Relaxed surfaces of MnMoO4 (C2/m)

Miller indices refer to the conventional cell with roughly a = 10.4 Å, b = 9.4 Å, c = 7.1 Å, beta = 106.3°. A slab's termination, or an adsorbate's site, needn't be the most stable one. Unless it was free, the lattice is the bulk crystal's, which may come from another functional.

A (110) slab (16 Mn, 16 Mo and 64 O atoms), relaxed in r2SCAN+rVV10:
96
Lattice="8.8533 0 0 0.1468 11.0387 0 0 0 26.7684" pbc="T T F"
O 8.06 0.689 7.595
O 2.087 0.806 7.579
O 3.707 6.208 7.595
O 6.587 6.325 7.579
O 0.692 3.362 7.666
O 3.577 3.469 7.7
O 5.192 8.881 7.666
O 8.077 8.988 7.7
O 4.909 0.866 7.794
O 0.555 6.385 7.794
O 6.715 3.269 7.928
O 2.362 8.788 7.928
Mn 5.286 4.76 7.954
Mn 2.003 4.931 8.008
Mn 0.933 10.28 7.954
Mn 6.503 10.45 8.008
Mo 3.443 1.723 8.242
Mo 7.943 7.242 8.242
Mo 8.2 2.385 8.265
Mo 3.847 7.904 8.265
O 3.239 1.773 9.985
O 8.447 2.169 9.984
O 5.396 4.725 9.99
O 1.934 5.311 10.016
O 7.739 7.292 9.985
O 4.094 7.688 9.984
O 1.042 10.244 9.99
O 6.434 10.831 10.016
Mo 5.72 4.486 11.691
Mo 1.608 5.186 11.732
Mo 1.367 10.005 11.691
Mo 6.108 10.706 11.732
Mn 3.062 1.975 12.04
Mn 8.632 2.131 12.021
O 1.478 3.395 11.988
O 7.199 3.611 11.966
Mn 7.562 7.495 12.04
Mn 4.279 7.65 12.021
O 5.978 8.915 11.988
O 2.846 9.13 11.966
O 4.438 0.442 12.082
O 0.084 5.961 12.082
O 4.391 3.54 12.375
O 8.891 9.059 12.375
O 1.373 0.622 12.465
O 7.273 0.627 12.527
O 2.92 6.146 12.527
O 5.873 6.141 12.465
O 2.897 2.24 14.241
O 7.397 7.759 14.241
O 8.797 2.244 14.304
O 4.444 7.764 14.304
O 1.426 4.846 14.393
O 5.926 10.365 14.393
Mn 1.538 0.736 14.747
Mn 7.108 0.891 14.728
O 5.733 2.424 14.687
Mn 6.038 6.255 14.747
Mn 2.755 6.41 14.728
O 1.379 7.944 14.687
O 7.471 4.775 14.803
O 4.34 4.99 14.78
O 3.118 10.294 14.803
O 8.84 10.51 14.78
Mo 4.209 3.199 15.037
Mo 8.709 8.719 15.037
Mo 0.097 3.9 15.077
Mo 4.597 9.419 15.077
O 1.723 0.697 16.784
O 6.931 1.094 16.784
O 3.883 3.074 16.752
O 0.422 3.661 16.778
O 6.223 6.217 16.784
O 2.578 6.613 16.784
O 8.383 8.594 16.752
O 4.922 9.18 16.778
Mo 1.971 0.482 18.504
Mo 6.727 1.143 18.526
Mo 6.471 6.001 18.504
Mo 2.374 6.663 18.526
Mn 3.814 3.455 18.761
Mn 0.531 3.625 18.814
O 7.955 5.117 18.84
Mn 8.314 8.974 18.761
Mn 5.031 9.145 18.814
O 3.602 10.636 18.84
O 5.262 2.001 18.975
O 0.908 7.52 18.975
O 2.24 4.917 19.069
O 5.125 5.024 19.102
O 6.74 10.436 19.069
O 0.772 10.543 19.102
O 8.083 2.06 19.19
O 2.11 2.178 19.173
O 3.73 7.58 19.19
O 6.61 7.697 19.173

A (010) slab (24 Mn, 24 Mo and 96 O atoms), relaxed in r2SCAN+rVV10:
144
Lattice="10.4362 0 0 -4.1676 13.6193 0 0 0 30.5509" pbc="T T F"
O 4.654 1.941 7.316
O 3.697 4.868 7.316
O 2.571 8.751 7.316
O 1.615 11.678 7.316
Mn 5.218 0 7.805
Mn 3.134 6.81 7.805
Mo 4.177 3.405 8.234
Mo 2.091 10.214 8.234
O 6.632 0.405 9.153
O 2.801 2.942 9.237
O 5.558 3.869 9.231
O 1.719 6.407 9.153
O 4.549 7.213 9.153
O 0.711 9.75 9.231
O 3.468 10.677 9.237
O -0.364 13.214 9.153
O 1.475 0.304 10.698
Mo 7.488 0.737 10.653
Mn 1.482 2.468 10.708
O 7.825 2.481 10.74
O 0.525 4.328 10.735
Mn 6.87 4.342 10.708
Mo 0.864 6.072 10.652
O 6.877 6.506 10.699
O -0.608 7.114 10.699
Mo 5.405 7.547 10.652
Mn -0.601 9.277 10.708
O 5.744 9.291 10.735
O -1.557 11.138 10.74
Mn 4.787 11.152 10.708
Mo -1.219 12.883 10.653
O 4.794 13.315 10.698
O -0.154 2.054 11.967
O 2.987 2.607 12.043
O 5.358 4.2 12.037
O 8.506 4.756 11.969
O -2.237 8.864 11.969
O 0.91 9.419 12.037
O 3.282 11.012 12.043
O 6.423 11.566 11.967
O 6.543 0.31 12.054
O 1.81 6.494 12.053
O 4.459 7.125 12.053
O -0.275 13.309 12.054
Mn 0 0 12.269
Mn -2.084 6.81 12.269
Mo -1.043 3.404 12.805
Mo -3.125 10.215 12.805
Mo 4.175 3.404 13.045
Mo 2.094 10.215 13.045
Mn 5.218 0 13.581
Mn 3.134 6.81 13.581
O 1.346 0.216 13.829
O 8.193 2.666 13.842
O 0.159 4.141 13.842
O 7.006 6.596 13.829
O -0.737 7.024 13.829
O 6.11 9.478 13.842
O -1.925 10.953 13.842
O 4.922 13.403 13.829
O 5.064 2.088 13.898
O 3.29 4.723 13.899
O 2.979 8.896 13.899
O 1.205 11.532 13.898
O 6.636 0.246 15.275
Mo 2.204 0.665 15.275
O 2.448 2.421 15.275
Mn 6.698 2.47 15.275
Mn 1.654 4.34 15.275
O 5.908 4.389 15.275
Mo 6.149 6.146 15.275
O 1.716 6.564 15.275
O 4.553 7.056 15.275
Mo 0.12 7.473 15.275
O 0.361 9.23 15.275
Mn 4.615 9.279 15.275
Mn -0.43 11.15 15.275
O 3.821 11.198 15.275
Mo 4.064 12.955 15.275
O -0.368 13.374 15.275
O 1.346 0.216 16.722
O 5.064 2.088 16.653
O 8.193 2.666 16.709
O 0.159 4.141 16.709
O 3.29 4.723 16.652
O 7.006 6.596 16.722
O -0.737 7.024 16.722
O 2.979 8.896 16.652
O 6.11 9.478 16.709
O -1.925 10.953 16.709
O 1.205 11.532 16.653
O 4.922 13.403 16.722
Mn 5.218 0 16.97
Mn 3.134 6.81 16.97
Mo 4.175 3.404 17.506
Mo 2.094 10.215 17.506
Mo -1.043 3.404 17.746
Mo -3.125 10.215 17.746
Mn 0 0 18.282
Mn -2.084 6.81 18.282
O 6.543 0.31 18.497
O 2.987 2.607 18.508
O 5.358 4.2 18.514
O 1.81 6.494 18.498
O 4.459 7.125 18.498
O 0.91 9.419 18.514
O 3.282 11.012 18.508
O -0.275 13.309 18.497
O -0.154 2.054 18.584
O 8.506 4.756 18.582
O -2.237 8.864 18.582
O 6.423 11.566 18.584
Mn 1.482 2.468 19.843
O 7.825 2.481 19.811
O 0.525 4.328 19.816
Mn 6.87 4.342 19.842
Mn -0.601 9.277 19.842
O 5.744 9.291 19.816
O -1.557 11.138 19.811
Mn 4.787 11.152 19.843
O 1.475 0.304 19.853
Mo 7.488 0.737 19.898
Mo 0.864 6.072 19.899
O 6.877 6.506 19.852
O -0.608 7.114 19.852
Mo 5.405 7.547 19.899
Mo -1.219 12.883 19.898
O 4.794 13.315 19.853
O 2.801 2.942 21.314
O 5.558 3.869 21.32
O 0.711 9.75 21.32
O 3.468 10.677 21.314
O 6.632 0.405 21.398
O 1.719 6.407 21.398
O 4.549 7.213 21.398
O -0.364 13.214 21.398
Mo 4.177 3.405 22.317
Mo 2.091 10.214 22.317
Mn 5.218 0 22.746
Mn 3.134 6.81 22.746
O 4.654 1.941 23.235
O 3.697 4.868 23.234
O 2.571 8.751 23.234
O 1.615 11.678 23.235

A (110) slab (24 Mn, 24 Mo and 96 O atoms), relaxed in r2SCAN+rVV10 with the first 56 atoms held:
144
Lattice="8.8533 0 0 0.1468 11.0387 0 0 0 33.6187" pbc="T T F"
O 1.35 0.657 12.415
O 5.85 6.176 12.415
O 7.214 0.656 12.628
O 2.861 6.175 12.628
O 2.956 2.211 14.14
O 7.456 7.73 14.14
O 8.82 2.21 14.354
O 4.467 7.729 14.354
Mn 1.578 0.683 14.642
Mn 6.078 6.202 14.642
O 1.519 4.742 14.728
O 4.388 4.93 14.715
O 6.019 10.261 14.728
O 8.888 10.45 14.715
Mn 7.121 0.865 14.795
O 5.69 2.377 14.848
O 7.53 4.756 14.821
Mn 2.768 6.384 14.795
O 1.337 7.897 14.848
O 3.177 10.275 14.821
Mo 4.155 3.177 15.088
Mo 8.655 8.696 15.088
Mo 0.096 3.825 15.223
Mo 4.596 9.344 15.223
O 1.755 0.803 16.688
O 6.255 6.322 16.688
O 3.672 3.118 16.766
O 8.172 8.637 16.766
O 7.156 1.181 16.853
O 0.221 3.497 16.931
O 2.803 6.701 16.853
O 4.721 9.016 16.931
Mo 1.88 0.475 18.396
Mo 6.38 5.994 18.396
Mo 6.674 1.123 18.531
Mo 2.321 6.642 18.531
O 5.139 1.922 18.771
Mn 3.708 3.434 18.824
O 7.799 5.063 18.798
O 0.786 7.442 18.771
Mn 8.208 8.954 18.824
O 3.446 10.582 18.798
O 2.088 4.889 18.904
O 4.956 5.077 18.89
O 6.588 10.408 18.904
O 0.603 10.596 18.89
Mn 0.397 3.616 18.977
Mn 4.897 9.136 18.977
O 2.009 2.09 19.265
O 6.509 7.609 19.265
O 7.873 2.089 19.478
O 3.52 7.608 19.478
O 3.614 3.644 20.991
O 8.114 9.163 20.991
O 0.625 3.643 21.204
O 5.125 9.162 21.204
O 2.267 0.789 7.396
O 6.767 6.309 7.396
O 3.732 3.476 7.635
O 8.232 8.995 7.635
O 8.216 0.693 7.654
O 3.862 6.213 7.654
O 0.879 3.315 7.818
O 6.879 3.284 7.775
O 2.525 8.803 7.775
O 5.379 8.834 7.818
O 5.041 0.877 7.897
Mn 5.45 4.767 7.854
O 0.688 6.396 7.897
Mn 1.096 10.287 7.854
Mn 2.152 4.932 8.033
Mn 6.652 10.451 8.033
Mo 3.531 1.735 8.184
Mo 8.032 7.254 8.184
Mo 8.3 2.397 8.306
Mo 3.946 7.916 8.306
O 3.156 1.805 9.898
O 5.701 4.764 9.879
O 7.656 7.324 9.898
O 1.347 10.283 9.879
O 8.352 2.235 10.05
O 2.121 5.273 10.036
O 3.999 7.754 10.05
O 6.621 10.792 10.036
Mo 5.753 4.524 11.61
Mo 1.4 10.043 11.61
Mo 1.646 5.2 11.716
Mo 6.146 10.719 11.716
O 4.455 0.461 11.963
Mn 3.06 2.001 11.964
O 0.101 5.981 11.963
Mn 7.56 7.52 11.964
Mn 8.602 2.164 12.098
O 1.441 3.439 12.064
O 4.307 3.642 12.089
O 7.141 3.602 12.111
Mn 4.249 7.683 12.098
O 5.941 8.959 12.064
O 2.788 9.121 12.111
O 8.807 9.161 12.089
O 3.687 0.698 21.508
O 6.522 0.658 21.529
Mn 2.227 2.135 21.521
O 2.169 6.177 21.53
O 8.187 6.217 21.508
Mn 6.727 7.655 21.521
O 0.534 0.86 21.555
O 5.034 6.38 21.555
Mn 7.768 2.299 21.655
O 6.374 3.838 21.656
Mn 3.415 7.818 21.655
O 2.021 9.357 21.656
Mo 4.83 4.619 21.902
Mo 0.477 10.138 21.902
Mo 0.722 5.295 22.008
Mo 5.222 10.814 22.008
O 2.477 2.064 23.569
O 4.354 4.546 23.583
O 6.977 7.584 23.569
O 8.855 10.065 23.583
O 7.673 2.495 23.721
O 0.775 5.055 23.74
O 3.32 8.014 23.721
O 5.275 10.574 23.74
Mo 2.529 1.903 25.313
Mo 7.029 7.422 25.313
Mo 7.297 2.564 25.435
Mo 2.944 8.084 25.435
Mn 4.324 4.887 25.586
Mn 8.824 10.407 25.586
O 5.788 3.422 25.721
O 1.435 8.942 25.721
O 1.097 0.985 25.801
O 3.95 1.016 25.844
Mn 1.026 5.051 25.764
O 5.597 6.504 25.801
O 8.45 6.535 25.844
Mn 5.526 10.571 25.764
O 7.097 0.823 25.983
O 2.613 3.606 25.965
O 2.744 6.343 25.983
O 7.113 9.125 25.965
O 8.562 3.51 26.222
O 4.209 9.03 26.222
